Relaxed structures: Fd-3m Ge(110) on Pnma CaH2(011)

2 cells of Ge(110) on 1 of CaH2(011), with [001] along [100]; the film is strained by +4.0% and −4.6% in the plane and −0.4% along its normal. The learned potential PET-MAD placed the film on the substrate, for up to three pairs of terminations. DFT then relaxed up to 6 Å on each side of the interface, with the rest of the substrate held and the rest of the film rigid, and the same atoms of each slab alone.

The interface (Ca24Ge44H52), relaxed in r2SCAN+rVV10:
120
Lattice="5.8846 0 0 0 7.6349 0 0 0 53.76" pbc="T T F"
H 5.413 2.23 6.617
H 3.401 6.04 6.621
H 2.017 0.599 7.099
H 0.926 4.416 7.097
Ca 4.273 0.44 7.35
Ca 4.554 4.259 7.35
Ca 1.358 2.46 8.113
Ca 1.585 6.278 8.113
H 3.586 2.398 8.242
H 5.243 6.22 8.241
H 0.002 0.917 9.162
H 2.94 4.734 9.155
H 3.139 0.016 9.515
H 5.687 3.834 9.509
H 2.047 2.345 10.283
H 0.897 6.162 10.283
Ca 4.296 2.132 10.414
Ca 4.53 5.95 10.415
Ca 1.392 0.461 11.268
Ca 1.551 4.279 11.268
H 5.027 0.241 11.437
H 3.801 4.057 11.436
H 0.158 2.591 12.181
H 2.784 6.408 12.181
H 3.101 1.701 12.647
H 5.726 5.518 12.647
H 0.845 0.217 13.424
H 2.097 4.034 13.424
Ca 4.352 3.793 13.551
Ca 4.475 7.61 13.551
Ca 1.41 2.143 14.415
Ca 1.533 5.96 14.415
H 5.04 1.901 14.541
H 3.787 5.719 14.541
H 2.784 0.417 15.319
H 0.158 4.235 15.319
H 3.101 3.345 15.785
H 5.726 7.162 15.785
H 0.845 1.861 16.563
H 2.097 5.678 16.563
Ca 4.475 1.619 16.689
Ca 4.352 5.437 16.689
Ca 1.41 3.787 17.553
Ca 1.533 7.604 17.553
H 5.04 3.545 17.68
H 3.787 7.363 17.68
H 2.784 2.061 18.457
H 0.158 5.879 18.457
H 5.726 1.171 18.923
H 3.101 4.989 18.923
H 0.817 3.534 19.674
Ca 4.464 3.296 19.804
Ca 4.367 7.094 19.826
H 2.104 7.306 19.759
Ca 1.538 1.654 20.652
Ca 1.387 5.406 20.736
H 3.815 1.384 20.787
H 5.024 5.209 20.844
H 2.769 3.736 21.401
H 0.134 7.454 21.683
H 5.736 2.919 22
H 3.206 6.654 22.348
H 2.133 1.289 22.716
Ca 4.351 1.265 22.948
Ca 4.486 4.869 22.972
H 0.864 5.152 23.026
H 3.533 3.151 23.583
Ca 1.442 3.032 23.867
Ca 1.484 7.17 23.87
H 0.256 1.219 24.145
H 5.265 6.636 24.714
H 2.47 5.105 24.864
Ge 3.183 1.312 25.85
Ge 4.889 3.132 25.762
Ge 3.306 4.93 26.25
Ge 4.59 6.987 26.159
Ge 1.865 1.265 27.935
Ge 0.225 3.073 27.935
Ge 0.377 6.973 27.979
Ge 1.717 4.967 28.078
Ge 4.75 6.953 29.949
Ge 3.232 1.212 29.97
Ge 4.75 3.095 29.972
Ge 3.266 5.021 29.985
Ge 1.804 1.208 31.958
Ge 0.304 3.117 31.958
Ge 1.804 5.026 31.958
Ge 0.304 6.935 31.958
Ge 3.247 1.208 33.95
Ge 4.746 3.117 33.95
Ge 3.247 5.026 33.95
Ge 4.746 6.934 33.95
Ge 1.804 1.208 35.943
Ge 0.304 3.117 35.943
Ge 1.804 5.026 35.943
Ge 0.304 6.935 35.943
Ge 3.247 1.208 37.935
Ge 4.746 3.117 37.935
Ge 3.247 5.026 37.935
Ge 4.746 6.934 37.935
Ge 1.804 1.208 39.927
Ge 0.304 3.117 39.927
Ge 1.804 5.026 39.927
Ge 0.304 6.935 39.927
Ge 3.247 1.209 41.917
Ge 4.749 3.118 41.918
Ge 3.247 5.027 41.917
Ge 4.749 6.935 41.918
Ge 1.802 1.209 43.907
Ge 0.306 3.118 43.908
Ge 1.802 5.027 43.907
Ge 0.306 6.936 43.908
Ge 3.27 1.212 45.855
Ge 4.723 3.121 45.856
Ge 3.27 5.03 45.855
Ge 4.723 6.939 45.856
H 2.405 1.211 47.129
H 5.591 3.12 47.127
H 2.405 5.029 47.129
H 5.591 6.937 47.127

The strained slab of Fd-3m Ge(110) alone (Ge44H4), relaxed in r2SCAN+rVV10:
48
Lattice="5.8846 0 0 0 7.6349 0 0 0 34.56" pbc="T T F"
Ge 3.023 1.216 6.576
Ge 3.023 5.033 6.576
Ge 4.298 3.125 7.369
Ge 4.299 6.942 7.368
Ge 1.835 1.215 8.812
Ge 1.835 5.033 8.812
Ge 0.327 3.124 8.857
Ge 0.327 6.941 8.856
Ge 3.229 1.215 10.845
Ge 3.229 5.033 10.845
Ge 4.736 3.124 10.863
Ge 4.736 6.941 10.863
Ge 1.802 1.214 12.854
Ge 0.302 3.123 12.854
Ge 1.802 5.031 12.854
Ge 0.302 6.94 12.854
Ge 3.245 1.214 14.846
Ge 4.745 3.122 14.846
Ge 3.245 5.031 14.846
Ge 4.745 6.94 14.846
Ge 1.802 1.214 16.838
Ge 0.302 3.123 16.838
Ge 1.802 5.031 16.838
Ge 0.302 6.94 16.838
Ge 3.245 1.214 18.83
Ge 4.745 3.122 18.83
Ge 3.245 5.031 18.83
Ge 4.745 6.94 18.83
Ge 1.802 1.214 20.823
Ge 0.302 3.123 20.823
Ge 1.802 5.031 20.823
Ge 0.302 6.94 20.823
Ge 3.245 1.215 22.813
Ge 4.748 3.123 22.813
Ge 3.245 5.032 22.813
Ge 4.748 6.941 22.813
Ge 1.8 1.215 24.802
Ge 0.305 3.124 24.803
Ge 1.8 5.032 24.802
Ge 0.305 6.941 24.803
Ge 3.269 1.217 26.75
Ge 4.721 3.127 26.751
Ge 3.269 5.035 26.75
Ge 4.721 6.944 26.751
H 2.404 1.217 28.024
H 5.59 3.125 28.022
H 2.404 5.034 28.024
H 5.59 6.943 28.022
